Relaxed structures from a DFT study of Ga on Al's site in InAl7N8 (Cm)

They can include metastable forms and reference structures, such as a clean host or a free molecule. Learned potentials proposed many of the starting structures, and made any amorphous part.

A periodic cell (Al27GaIn4N32), relaxed in r2SCAN:
64
Lattice="-5.0701 6.3149 5.4776 5.0701 6.3149 -5.4776 -5.1002 6.3149 -5.4806" pbc="T T T"
Al -0.023 11.028 -8.206
N -0.74 9.476 -7.444
Al -2.628 9.461 -7.307
Ga -2.515 12.63 -7.311
N -0.529 12.63 -7.289
Al -2.628 15.799 -7.307
N -2.98 6.316 -5.475
N -3.171 9.473 -5.453
In -0.004 9.473 -5.49
N 2.107 9.479 -5.475
N -3.17 15.787 -5.453
Al -0.037 6.316 -5.441
N 1.916 6.316 -5.449
Al -5.124 9.473 -5.443
N -2.998 12.629 -5.415
Al -0.022 12.63 -5.428
Al -5.123 15.788 -5.442
N -0.678 7.785 -4.474
Al -2.553 7.893 -4.528
Al 2.534 7.902 -4.532
N -5.757 8.003 -4.466
N -5.758 10.938 -4.465
Al -2.551 11.044 -4.512
N -0.672 11.161 -4.466
Al -2.553 14.215 -4.512
N -5.76 14.324 -4.465
N -5.757 17.257 -4.465
N -3.18 4.716 -2.718
Al -0.036 4.748 -2.73
N 1.869 4.705 -2.744
Al -5.094 7.918 -2.728
N -3.182 7.915 -2.718
Al -0.037 7.883 -2.729
N 1.868 7.926 -2.744
Al -5.108 11.034 -2.724
N -3.193 11.031 -2.706
Al -0.023 11.07 -2.722
Al -5.108 14.227 -2.723
N -3.194 14.231 -2.706
N -0.721 6.315 -1.966
N -5.811 9.471 -1.966
N -0.727 12.63 -1.963
Al -2.503 3.158 -1.825
N -0.586 3.154 -1.813
Al -2.612 6.316 -1.829
Al -2.504 9.473 -1.827
N -0.587 9.478 -1.813
Al -7.59 12.63 -1.828
N -5.669 12.63 -1.816
Al -2.614 12.631 -1.826
N -3.144 6.315 0.03
In -0.002 6.317 -0.006
In -5.073 9.47 -0.013
N -2.963 9.468 0.002
Al -2.536 11.044 0.945
Al -7.622 11.053 0.949
Al -2.534 4.736 0.958
N -5.743 7.785 1.012
Al -2.535 7.896 0.958
N -5.747 11.16 1.002
N -3.178 4.761 2.765
Al -5.093 7.876 2.755
N -3.178 7.87 2.766
In -5.062 6.315 5.47

A periodic cell (Al27GaIn4N32, charge +2), relaxed in r2SCAN:
64
Lattice="-5.0701 6.3149 5.4776 5.0701 6.3149 -5.4776 -5.1002 6.3149 -5.4806" pbc="T T T"
Al -0.024 11.02 -8.202
N -0.752 9.476 -7.423
N -0.451 12.629 -7.24
Al -2.535 9.222 -7.129
Ga -2.323 12.627 -7.061
N -2.982 6.313 -5.473
In 0.033 9.47 -5.462
N 2.132 9.441 -5.435
Al -5.134 9.475 -5.433
N -3.179 9.463 -5.421
Al -5.134 15.778 -5.432
N -3.178 15.791 -5.421
N -3.012 12.63 -5.334
Al 2.554 7.784 -4.633
N -0.695 7.773 -4.501
Al -2.56 7.867 -4.486
N -5.763 7.987 -4.459
N -5.744 10.932 -4.458
Al -2.54 11.027 -4.481
N -0.665 11.145 -4.46
Al -2.538 14.229 -4.477
N -5.741 14.32 -4.458
N -5.763 17.267 -4.461
N 1.735 5.427 -2.95
N 1.736 7.193 -2.95
N -3.197 4.703 -2.691
Al -0.127 4.847 -2.744
Al -0.126 7.778 -2.743
Al -5.089 7.92 -2.726
N -3.192 7.925 -2.691
Al -5.08 11.037 -2.736
N -3.175 11.003 -2.705
Al -0.024 11.049 -2.721
Al -5.081 14.218 -2.735
N -3.175 14.252 -2.704
N -0.703 12.628 -1.981
N -0.845 6.312 -1.908
N -5.821 9.462 -1.946
Al -2.592 12.627 -1.896
Al -2.486 3.161 -1.808
N -0.533 3.202 -1.827
Al -2.697 6.313 -1.774
N -0.53 9.424 -1.827
Al -2.482 9.467 -1.808
Al -7.577 12.627 -1.821
N -5.676 12.627 -1.843
Al -7.603 9.723 -1.65
N -3.166 12.627 -0.127
In -0.016 6.311 -0.006
In -5.035 9.472 0.018
N -2.936 9.499 0.041
Al -5.104 12.627 -0.005
Al -5.041 6.311 0.117
N -3.137 6.314 0.099
Al -2.517 11.155 0.845
Al -2.506 4.717 0.969
N -5.733 7.795 1.017
Al -2.504 7.91 0.971
Al -7.631 11.073 0.992
N -5.767 11.168 0.976
N -3.176 4.75 2.774
Al -5.093 7.892 2.757
N -3.175 7.875 2.775
In -5.051 6.313 5.453

A periodic cell (Al27GaIn4N32, charge -2), relaxed in r2SCAN:
64
Lattice="-5.0701 6.3149 5.4776 5.0701 6.3149 -5.4776 -5.1002 6.3149 -5.4806" pbc="T T T"
Al -0.017 11.062 -8.182
Ga -2.476 12.617 -7.559
N -0.758 9.484 -7.44
Al -2.665 9.476 -7.321
Al -2.663 15.767 -7.321
Al -0.05 6.305 -5.455
N 1.898 6.306 -5.461
In 5.033 6.305 -5.458
N -3.182 9.483 -5.473
In 0.003 9.477 -5.484
N 2.11 9.468 -5.473
N -2.999 12.622 -5.493
N -3.182 15.76 -5.474
Al -5.125 9.465 -5.448
Al -5.124 15.777 -5.449
Al -2.572 7.903 -4.557
Al -2.555 11.067 -4.552
Al -2.555 14.178 -4.551
N -0.715 7.776 -4.528
Al 2.521 7.875 -4.474
N -5.754 8.013 -4.458
N -5.725 10.929 -4.468
N -0.664 11.161 -4.45
N -5.725 14.314 -4.469
N -5.754 17.23 -4.46
N 1.67 4.549 -2.813
N -3.143 4.609 -2.778
N -3.138 8.007 -2.78
N 1.679 8.057 -2.808
Al -0.163 4.724 -2.748
Al -5.078 7.872 -2.705
Al -0.158 7.887 -2.747
Al -5.107 11.016 -2.727
N -3.198 11.045 -2.721
Al -0.019 11.054 -2.706
Al -5.107 14.229 -2.728
N -3.198 14.198 -2.721
N -0.854 6.306 -1.988
N -5.826 9.445 -1.964
N -0.727 12.622 -1.954
Al -2.52 3.122 -1.83
N -0.631 3.112 -1.792
Al -2.856 6.307 -1.803
Al -2.516 9.492 -1.83
N -0.627 9.5 -1.795
Al -7.602 12.621 -1.82
N -5.68 12.623 -1.829
Al -2.618 12.622 -1.829
N -4.856 6.311 -1.71
In -0.012 6.306 -0.081
In -5.067 9.452 -0.006
N -2.96 9.459 0.002
N -8.095 12.622 0.001
Al -4.968 6.308 0.117
N -3.03 6.307 0.188
Al -7.646 11.024 0.921
N -5.79 11.152 0.949
Al -2.494 4.711 0.992
N -5.735 7.77 1.028
Al -2.494 7.902 0.992
Al -2.55 11.051 1.004
N -3.174 4.757 2.79
Al -5.089 7.876 2.771
N -3.174 7.855 2.79

A periodic cell (Al27GaIn4N32), relaxed in r2SCAN:
64
Lattice="-5.0701 6.3149 5.4776 5.0701 6.3149 -5.4776 -5.1002 6.3149 -5.4806" pbc="T T T"
Al -0.034 11.034 -8.194
N -0.737 9.47 -7.436
Al -2.625 9.476 -7.308
Al -2.516 12.626 -7.291
N -0.599 12.623 -7.28
Al -2.624 15.787 -7.294
N -3.189 9.523 -5.472
In 0.007 9.479 -5.487
N 2.119 9.469 -5.466
In -5.088 12.626 -5.478
N -2.975 12.633 -5.46
Al -0.018 6.302 -5.439
N 1.932 6.311 -5.445
Al -5.132 9.475 -5.439
Al -0.034 12.626 -5.429
Al -5.119 15.786 -5.43
N -3.169 15.779 -5.441
N -0.598 7.778 -4.459
Ga -2.547 7.895 -4.51
Al 2.537 7.893 -4.511
N -5.749 8.002 -4.458
N -5.757 10.941 -4.457
Al -2.548 11.06 -4.513
N -0.67 11.156 -4.457
Al -2.548 14.206 -4.513
N -5.756 14.316 -4.459
N -5.754 17.254 -4.457
N -3.189 4.716 -2.703
Al -0.02 4.754 -2.718
N 1.895 4.758 -2.707
Al -5.117 7.908 -2.707
Al -0.005 7.873 -2.704
N 1.907 7.872 -2.698
Al -5.103 11.03 -2.717
N -3.187 11.03 -2.704
Al -0.019 11.064 -2.715
Al -5.105 14.223 -2.717
N -3.19 14.225 -2.706
N -3.209 7.911 -2.64
N -0.722 6.314 -1.954
N -5.81 9.474 -1.953
N -0.721 12.627 -1.961
Al -2.501 3.154 -1.821
N -0.583 3.157 -1.813
Al -2.609 6.305 -1.805
Al -2.499 9.477 -1.804
N -0.578 9.469 -1.803
Al -7.583 12.622 -1.833
N -5.661 12.627 -1.809
Al -2.606 12.629 -1.822
N -3.153 6.309 0.045
In -5.072 9.472 -0.002
N -2.961 9.474 0.025
In -10.165 12.626 -0.006
N -8.058 12.577 -0.016
Al -2.533 4.73 0.965
N -5.739 7.782 1.02
Al -2.534 7.893 0.966
Al -7.618 11.037 0.966
Al -2.531 11.05 0.967
N -5.741 11.16 1.018
N -3.175 4.748 2.769
Al -5.088 7.875 2.763
N -3.172 7.873 2.775

A periodic cell (Al27GaIn4N32, charge +2), relaxed in r2SCAN:
64
Lattice="-5.0701 6.3149 5.4776 5.0701 6.3149 -5.4776 -5.1002 6.3149 -5.4806" pbc="T T T"
Al -0.051 11.034 -8.183
N -0.752 9.458 -7.453
Al -2.63 9.393 -7.447
Al -2.499 12.608 -7.283
N -0.591 12.607 -7.27
Al -2.59 15.805 -7.28
Al 2.551 9.433 -7.249
N -3.167 7.202 -5.793
N -3.333 8.842 -5.726
Al -0.028 6.307 -5.456
In -0.013 9.476 -5.509
In -5.103 12.583 -5.475
N -2.99 12.594 -5.458
N 1.9 6.301 -5.425
N 2.097 9.459 -5.43
Al -5.13 15.784 -5.44
N -3.182 15.778 -5.437
Al 2.485 7.874 -4.466
N -5.716 10.875 -4.476
Al -2.557 14.186 -4.518
N -5.733 14.303 -4.489
N -5.712 17.272 -4.468
N -0.526 7.778 -4.415
N -5.831 7.96 -4.409
N -0.619 11.157 -4.44
Al -2.42 11.291 -4.326
Ga -2.378 7.895 -4.247
N -3.208 4.702 -2.662
N 1.895 4.743 -2.699
Al -0.022 4.756 -2.703
Al -5.142 7.903 -2.692
Al 0.051 7.877 -2.651
Al -5.114 11.021 -2.718
N -3.189 11.035 -2.681
Al 0.021 11.074 -2.679
Al -5.099 14.219 -2.74
N -3.192 14.216 -2.706
N -3.215 7.91 -2.573
N 1.928 7.875 -2.635
N -0.719 6.315 -1.954
N -0.729 12.632 -1.961
Al -7.582 12.774 -1.962
N -5.792 9.48 -1.932
N -0.623 3.145 -1.846
Al -2.596 6.285 -1.773
Al -2.482 9.498 -1.78
N -0.567 9.477 -1.805
N -5.683 12.637 -1.818
Al -2.606 12.648 -1.771
In -0.007 0.032 0.008
Al -0.132 3.039 0.014
Al -5.066 6.318 0.033
N -3.13 6.283 0.037
In -5.041 9.47 0.004
N -2.943 9.509 0.014
Al -2.508 7.896 0.867
Al -2.515 4.718 0.981
N -5.765 7.778 0.98
Al -2.514 11.065 0.967
N -5.8 11.181 1.007
Al -7.559 10.753 1.155
N -3.205 7.899 2.567
Al -5.101 7.871 2.715
N -3.143 4.794 2.825

A periodic cell (Al27GaIn4N32, charge -2), relaxed in r2SCAN:
64
Lattice="-5.0701 6.3149 5.4776 5.0701 6.3149 -5.4776 -5.1002 6.3149 -5.4806" pbc="T T T"
Al -0.025 11.02 -8.175
N -0.765 9.468 -7.429
Al -2.678 9.509 -7.324
Al -2.491 12.618 -7.257
N -0.595 12.598 -7.276
N -3.437 9.687 -5.607
N -3.006 6.341 -5.471
N 2.064 9.528 -5.508
In -5.077 12.594 -5.481
In -0.211 9.325 -5.381
N -2.974 12.638 -5.434
Al -0.03 12.616 -5.439
Al -5.091 15.787 -5.433
N -3.152 15.821 -5.409
Al -2.566 11.012 -4.555
Al 2.269 7.855 -4.513
N -5.9 8.016 -4.46
Ga -2.519 8.105 -4.534
N -0.667 11.171 -4.463
Al -2.545 14.223 -4.523
N -5.731 14.306 -4.465
N -5.699 17.245 -4.451
N 0.361 7.617 -4.417
N -5.831 10.971 -4.439
N 1.897 4.789 -2.765
N -3.185 11.005 -2.753
N -3.191 4.738 -2.718
Al -0.031 4.778 -2.748
Al -5.192 7.916 -2.731
Al 0.121 7.859 -2.66
Al -5.101 11.039 -2.739
Al -0.002 11.059 -2.726
Al -5.105 14.226 -2.707
N -3.192 14.213 -2.719
N -3.303 7.902 -2.619
N 2.032 7.896 -2.501
N -0.738 6.333 -1.954
N -0.67 12.633 -1.986
N -0.647 3.164 -1.88
Al -2.494 9.439 -1.858
N -5.781 9.512 -1.935
Al -2.547 12.59 -1.894
Al -2.553 3.169 -1.824
Al -2.637 6.33 -1.82
Al -7.648 9.508 -1.767
N -0.558 9.46 -1.808
Al -7.586 12.648 -1.801
N -5.653 12.628 -1.81
N -2.982 12.446 -0.109
In -0.029 0.053 0.02
Al -0.192 3.181 0.013
N -3.164 6.324 0.042
N -2.921 9.435 0.004
In -5.026 9.462 -0.001
Al -4.92 12.532 -0.01
Al -2.462 11.009 0.928
Al -2.595 4.727 0.954
N -5.736 7.784 0.996
Al -2.511 7.875 0.956
Al -7.618 11.104 0.958
N -5.736 11.16 0.98
Al -5.091 7.888 2.74
N -3.17 4.759 2.792
N -3.173 7.888 2.754

A periodic cell (Al27GaIn4N32), relaxed in r2SCAN:
64
Lattice="-5.0701 6.3149 5.4776 5.0701 6.3149 -5.4776 -5.1002 6.3149 -5.4806" pbc="T T T"
Al -0.038 11.029 -8.202
N -0.738 9.47 -7.442
Al -2.625 9.473 -7.307
Al -2.527 12.625 -7.3
N -0.614 12.592 -7.269
Al -2.641 15.793 -7.302
N -2.976 6.319 -5.471
N 1.91 6.312 -5.453
Al -5.121 9.476 -5.452
N -3.17 9.474 -5.452
In -0.01 9.479 -5.488
N 2.099 9.476 -5.473
In -5.09 12.633 -5.485
N -2.983 12.631 -5.466
Al -0.038 6.315 -5.443
Al -0.038 12.627 -5.432
Al -5.121 15.79 -5.437
N -3.173 15.788 -5.445
N -0.659 7.787 -4.468
Al -2.535 7.896 -4.53
Al 2.524 7.894 -4.528
N -5.776 8.004 -4.514
N -5.755 10.941 -4.47
Al -2.55 11.053 -4.521
N -0.673 11.16 -4.46
Al -2.55 14.208 -4.522
N -5.756 14.32 -4.466
N -5.756 17.261 -4.467
N -3.191 4.722 -2.713
Al -0.019 4.757 -2.725
N 1.893 4.752 -2.713
Ga -5.1 7.914 -2.726
N -3.134 7.912 -2.713
Al -0.02 7.877 -2.72
N 1.898 7.875 -2.712
Al -5.106 11.042 -2.726
N -3.191 11.032 -2.712
Al -0.021 11.07 -2.721
Al -5.106 14.226 -2.723
N -3.19 14.228 -2.712
N -0.715 6.314 -1.957
N -0.725 12.63 -1.964
N -5.831 9.515 -1.939
Al -2.505 3.16 -1.826
N -0.584 3.163 -1.82
Al -2.599 6.31 -1.822
Al -2.493 9.479 -1.821
N -0.575 9.476 -1.81
Al -7.588 12.633 -1.827
N -5.667 12.634 -1.82
Al -2.611 12.63 -1.827
N -3.155 6.316 0.029
In -5.072 9.477 -0.001
N -2.962 9.473 0.008
In -10.155 12.627 -0.016
Al -2.535 4.734 0.957
N -5.74 7.787 1.012
Al -2.533 7.895 0.957
Al -7.62 11.054 0.955
Al -2.535 11.054 0.957
N -5.743 11.165 1.014
N -3.179 4.761 2.764
Al -5.092 7.878 2.757
N -3.177 7.877 2.765

A periodic cell (Al27GaIn4N32, charge +2), relaxed in r2SCAN:
64
Lattice="-5.0701 6.3149 5.4776 5.0701 6.3149 -5.4776 -5.1002 6.3149 -5.4806" pbc="T T T"
Al -0.048 10.966 -8.181
N -0.762 9.41 -7.442
Al -2.65 9.464 -7.311
Al -2.607 12.581 -7.264
Al -3.362 15.8 -7.253
N -0.686 12.496 -7.235
N 1.873 6.322 -5.454
N -3.199 9.512 -5.455
In -0.03 9.463 -5.498
N 2.07 9.498 -5.469
N -3.034 12.654 -5.461
N -2.971 6.342 -5.447
Al -0.036 12.635 -5.425
N -3.236 15.803 -5.404
Al -5.209 15.779 -5.315
Al 2.454 7.901 -4.58
N -5.851 7.964 -4.609
Al -2.6 7.964 -4.559
Al -2.52 11.092 -4.555
N -0.727 7.771 -4.471
N -0.663 11.163 -4.506
Al -2.573 14.225 -4.518
N -5.761 10.893 -4.416
N -5.757 14.262 -4.432
N -5.771 17.3 -4.427
Ga -5.476 7.648 -2.849
Al -0.078 7.82 -2.758
Al -4.866 10.991 -2.799
Al -0.072 11.163 -2.779
Al -0.067 4.734 -2.747
N -3.214 4.766 -2.707
N 1.84 4.753 -2.7
N 1.888 7.866 -2.712
N -3.007 11.146 -2.736
Al -5.098 14.168 -2.704
N -3.195 14.267 -2.706
N -3.263 8.149 -2.615
N -4.632 9.112 -2.187
N -0.799 6.316 -1.978
N -0.714 12.684 -1.973
Al -2.523 3.19 -1.819
N -0.61 3.176 -1.821
Al -2.678 6.327 -1.759
N -0.435 9.489 -1.794
N -5.64 12.503 -1.837
Al -7.571 12.609 -1.82
Al -2.581 12.714 -1.815
Al -2.422 9.626 -1.746
Al -0.043 3.157 0.016
In -0.042 6.278 -0.008
In -4.963 9.426 -0.045
Al -5.136 12.593 0.017
N -3.168 6.329 0.065
N -2.844 9.505 0.076
Al -2.542 4.722 0.99
N -5.753 7.806 0.979
Al -2.52 7.894 1
Al -7.629 11.06 0.958
N -5.745 11.092 0.952
Al -2.546 11.099 0.998
Al -5.092 7.914 2.744
N -3.215 4.765 2.778
N -3.182 7.863 2.784
In -5.033 6.269 5.419

A periodic cell (Al27GaIn4N32, charge -2), relaxed in r2SCAN:
64
Lattice="-5.0701 6.3149 5.4776 5.0701 6.3149 -5.4776 -5.1002 6.3149 -5.4806" pbc="T T T"
Al -0.021 11.005 -8.185
N -0.735 9.451 -7.427
Al -2.619 9.474 -7.304
N -0.678 12.477 -7.266
Al -2.544 12.608 -7.288
Al -2.745 15.83 -7.299
In 0.009 9.516 -5.474
N -3.013 12.637 -5.456
N 1.935 6.323 -5.419
In -5.051 6.354 -5.404
Al -5.104 9.466 -5.389
N -3.146 9.472 -5.448
N 2.123 9.47 -5.439
N -3.237 15.779 -5.429
Al -2.484 7.88 -4.554
N -0.612 7.771 -4.513
Al 2.569 7.902 -4.467
N -5.732 10.97 -4.488
Al -2.543 11.072 -4.518
N -0.671 11.214 -4.478
Al -2.595 14.212 -4.489
N -5.724 8.025 -4.374
N -5.748 14.303 -4.447
N -5.717 17.283 -4.438
Al -0.019 4.706 -2.757
N -3.006 7.892 -2.771
N -3.163 4.698 -2.709
N 1.88 4.738 -2.708
Al -0.044 7.865 -2.745
N 1.864 7.865 -2.689
N -3.191 11.039 -2.702
Al -5.125 11.082 -2.732
Al -0.062 11.105 -2.727
Al -5.106 14.224 -2.706
N -3.208 14.229 -2.664
Ga -5.041 7.986 -2.431
N -0.703 6.279 -1.998
N -6.034 9.701 -2.023
N -0.725 12.627 -1.874
Al -2.491 3.15 -1.792
N -0.574 3.152 -1.763
Al -2.587 6.309 -1.835
Al -2.507 9.455 -1.805
N -0.567 9.479 -1.835
Al -7.59 12.618 -1.832
Al -2.606 12.631 -1.791
N -5.668 12.661 -1.814
In -5.009 9.274 -0.153
N -3.108 6.3 0.033
In -0.008 6.328 -0.039
Al -5.099 6.442 -0.001
Al -0.088 9.483 0.05
N -8.008 12.609 0.003
Al -5.085 12.579 0.03
N -2.79 9.522 0.05
Al -7.578 11.008 0.937
Al -2.517 4.736 0.98
Al -2.533 7.905 0.953
N -5.691 11.057 0.961
Al -2.497 11.072 0.985
N -5.841 7.758 1.147
N -3.255 4.806 2.746
Al -5.108 7.868 2.807
N -3.182 7.877 2.776

A periodic cell (Al27GaIn4N32, charge -2, atomic moments summing to 1.1 μB), relaxed in r2SCAN:
64
Lattice="-5.0701 6.3149 5.4776 5.0701 6.3149 -5.4776 -5.1002 6.3149 -5.4806" pbc="T T T"
Al -0.044 11.046 -8.229
N -0.746 9.48 -7.469
Al -2.63 9.479 -7.315
N -0.665 12.523 -7.256
Al -2.544 12.623 -7.288
Al -2.687 15.821 -7.29
Al -0.066 6.292 -5.452
In -5.037 6.468 -5.51
In -0.024 9.508 -5.507
N 2.084 9.478 -5.462
N -3.003 12.648 -5.455
N 1.886 6.333 -5.439
Al -5.107 9.391 -5.438
N -3.13 9.496 -5.45
N -3.202 15.786 -5.432
Al -2.523 7.889 -4.552
N -0.642 7.794 -4.488
Al 2.505 7.907 -4.482
N -5.746 10.93 -4.497
Al -2.539 11.077 -4.519
N -0.663 11.195 -4.484
Al -2.567 14.217 -4.488
N -5.745 14.334 -4.486
N -5.723 17.339 -4.501
N -5.829 8.044 -4.334
N -3.193 4.726 -2.716
Al -0.023 4.739 -2.745
N 1.886 4.758 -2.718
N -3.085 7.917 -2.743
Al -0.04 7.881 -2.732
N 1.858 7.88 -2.677
N -3.22 11.03 -2.718
Al -5.131 11.063 -2.746
Al -0.048 11.087 -2.738
Al -5.12 14.241 -2.737
N -3.223 14.243 -2.688
Ga -5.091 7.951 -2.538
N -0.715 6.308 -1.982
N -0.808 12.573 -1.968
N -5.93 9.638 -1.939
Al -2.516 3.173 -1.812
N -0.617 3.202 -1.803
Al -2.597 6.32 -1.835
Al -2.495 9.485 -1.826
N -0.575 9.481 -1.831
Al -7.595 12.639 -1.83
Al -2.65 12.628 -1.815
N -5.669 12.66 -1.845
N -3.117 6.314 0.027
In -0.006 6.311 -0.02
Al -5.097 6.41 0.031
In -5.03 9.352 -0.043
N -2.88 9.521 0.017
Al -0.044 9.518 0.035
N -7.938 12.593 0.015
Al -2.524 7.916 0.938
Al -2.528 4.732 0.957
Al -7.582 11.025 0.952
N -5.7 11.102 0.988
Al -2.509 11.094 0.951
N -5.792 7.779 1.144
N -3.158 7.887 2.743
N -3.215 4.783 2.751
Al -5.098 7.86 2.881

A periodic cell (Al55GaIn8N64), relaxed in r2SCAN:
128
Lattice="-10.1702 -6.3149 -0.003 10.1702 -6.3149 0.003 0.0301 -6.3149 10.9582" pbc="T T T"
N -2.964 -9.469 0.001
Al -0.022 -9.473 0.038
N 1.929 -9.473 0.028
In -10.16 -6.315 -0.003
N -8.048 -6.315 0.005
Al -5.105 -6.314 0.035
N -3.154 -6.315 0.026
In 0.003 -6.315 -0.001
N 2.115 -6.315 0.007
Al 5.06 -6.315 0.04
N 7.014 -6.315 0.031
In -5.076 -3.156 -0.003
N -2.964 -3.161 0.001
Al -0.022 -3.156 0.038
N 1.929 -3.157 0.028
Al -2.534 -11.044 0.948
Al 2.553 -11.052 0.956
N -0.656 -10.94 1.018
N -0.657 -8.008 1.017
Al -7.617 -7.893 0.953
Al -2.536 -7.894 0.956
Al 2.545 -7.892 0.956
Al 7.636 -7.9 0.951
N -5.739 -7.781 1.012
N 4.421 -7.781 1.014
N -5.739 -4.849 1.013
N 4.421 -4.849 1.015
Al -2.536 -4.735 0.956
Al 2.545 -4.737 0.956
N -0.657 -4.622 1.016
N -0.657 -1.69 1.018
N -3.196 -11.028 2.739
N 6.975 -7.917 2.742
Al 5.078 -11.069 2.759
Al 0.007 -11.027 2.755
N 1.918 -11.03 2.764
N -8.252 -7.915 2.76
Al -5.092 -7.875 2.756
N -3.176 -7.871 2.764
Al -0.007 -7.912 2.759
N 1.908 -7.911 2.766
Al 5.068 -7.881 2.756
N -3.176 -4.759 2.764
Al -0.007 -4.718 2.758
N 1.908 -4.719 2.766
Al 5.068 -4.749 2.756
Al 0.007 -1.602 2.755
N -0.706 -9.474 3.525
N -5.791 -6.315 3.523
N 4.381 -6.315 3.525
N -0.706 -3.156 3.525
Ga -2.481 -12.63 3.649
N -0.507 -12.63 3.67
Al 2.49 -12.63 3.654
Al -7.575 -9.473 3.654
N -5.658 -9.47 3.666
Al -2.595 -9.463 3.653
Al 2.595 -9.472 3.657
N 4.512 -9.474 3.669
Al 7.575 -9.482 3.655
Al -2.49 -6.315 3.655
N -0.568 -6.315 3.666
Al 2.49 -6.315 3.654
N -2.966 -12.63 5.531
Al 0.01 -12.629 5.527
N 1.956 -12.629 5.512
In -10.148 -9.473 5.476
N -8.037 -9.472 5.484
Al -5.091 -9.473 5.515
N -3.138 -9.472 5.505
In 0.022 -9.472 5.479
N 2.133 -9.473 5.487
Al 5.079 -9.472 5.518
N 7.032 -9.472 5.508
In -5.062 -6.315 5.477
N -2.95 -6.315 5.486
Al -0.007 -6.315 5.517
N 1.946 -6.315 5.507
In 5.099 -6.315 5.482
Al -2.519 -14.213 6.444
Al 2.568 -14.211 6.439
Al 7.65 -11.052 6.438
Al -7.607 -11.049 6.434
Al -2.519 -11.047 6.443
Al 2.568 -11.048 6.439
Al -2.52 -7.892 6.435
Al 2.563 -7.896 6.437
N -0.64 -14.095 6.495
N -0.64 -11.164 6.495
N -5.73 -10.936 6.494
N 4.446 -10.937 6.497
N -5.725 -8.007 6.494
N 4.44 -8.009 6.498
N -0.642 -7.78 6.495
N -0.642 -4.849 6.496
N -3.162 -14.229 8.247
Al 0.01 -14.191 8.237
N 1.925 -14.191 8.246
Al 5.094 -14.226 8.239
N -8.247 -11.069 8.242
Al 0.009 -11.068 8.237
N 1.925 -11.068 8.245
Al 10.178 -11.069 8.24
Al -5.077 -11.032 8.235
N -3.161 -11.031 8.247
Al 5.094 -11.033 8.239
N 7.01 -11.034 8.247
N -3.16 -7.91 8.243
Al 0.009 -7.875 8.237
N 1.923 -7.875 8.245
Al 5.093 -7.913 8.238
N -0.692 -12.63 9.002
N -5.777 -9.472 9.003
N 4.393 -9.473 9.006
N -0.692 -6.315 9.005
Al -2.474 -15.788 9.132
N -0.553 -15.787 9.145
Al 2.504 -15.788 9.134
Al -7.56 -12.63 9.131
N -5.638 -12.629 9.142
Al -2.581 -12.63 9.131
Al 2.609 -12.63 9.135
N 4.53 -12.63 9.146
Al 7.589 -12.63 9.137
Al -2.474 -9.472 9.132
N -0.554 -9.472 9.145
Al 2.504 -9.472 9.134
In -5.046 -15.79 10.956

A periodic cell (Al27GaIn4N32), relaxed in HSE06:
64
Lattice="-5.0701 6.3149 5.4776 5.0701 6.3149 -5.4776 -5.1002 6.3149 -5.4806" pbc="T T T"
Al -0.026 11.029 -8.206
N -0.736 9.476 -7.434
Al -2.628 9.467 -7.308
Ga -2.512 12.63 -7.308
N -0.543 12.631 -7.292
Al -2.628 15.794 -7.308
N -2.989 6.315 -5.474
N 1.914 6.316 -5.45
N -3.172 9.474 -5.453
In -0.005 9.474 -5.485
N 2.099 9.476 -5.475
N -3.173 15.787 -5.454
Al -0.04 6.314 -5.441
Al -5.125 9.473 -5.443
N -3.003 12.632 -5.431
Al -0.026 12.63 -5.432
Al -5.127 15.788 -5.443
N -0.674 7.789 -4.475
Al -2.551 7.893 -4.531
Al 2.534 7.901 -4.53
N -5.755 7.999 -4.47
N -5.758 10.942 -4.468
Al -2.552 11.05 -4.517
N -0.67 11.157 -4.469
Al -2.551 14.213 -4.517
N -5.756 14.318 -4.469
N -5.756 17.263 -4.469
N -3.182 4.716 -2.719
Al -0.033 4.749 -2.728
N 1.876 4.721 -2.735
Al -5.094 7.917 -2.729
N -3.18 7.916 -2.719
Al -0.031 7.882 -2.729
N 1.878 7.911 -2.736
Al -5.108 11.032 -2.725
N -3.192 11.03 -2.71
Al -0.022 11.07 -2.723
Al -5.108 14.229 -2.725
N -3.191 14.23 -2.71
N -0.718 6.316 -1.959
N -5.806 9.47 -1.957
N -0.723 12.63 -1.957
Al -2.505 3.158 -1.826
N -0.588 3.154 -1.814
Al -2.613 6.316 -1.827
Al -2.504 9.473 -1.824
N -0.587 9.476 -1.815
Al -7.59 12.631 -1.827
N -5.668 12.631 -1.818
Al -2.614 12.63 -1.827
N -3.147 6.316 0.032
In -0.003 6.315 -0.003
In -5.077 9.473 -0.007
N -2.972 9.469 0.004
Al -2.537 11.045 0.948
Al -7.621 11.052 0.948
Al -2.536 4.734 0.957
N -5.738 7.789 1.009
Al -2.534 7.897 0.957
N -5.745 11.157 1.004
N -3.175 4.759 2.767
Al -5.092 7.876 2.755
N -3.175 7.872 2.766
In -5.063 6.315 5.469
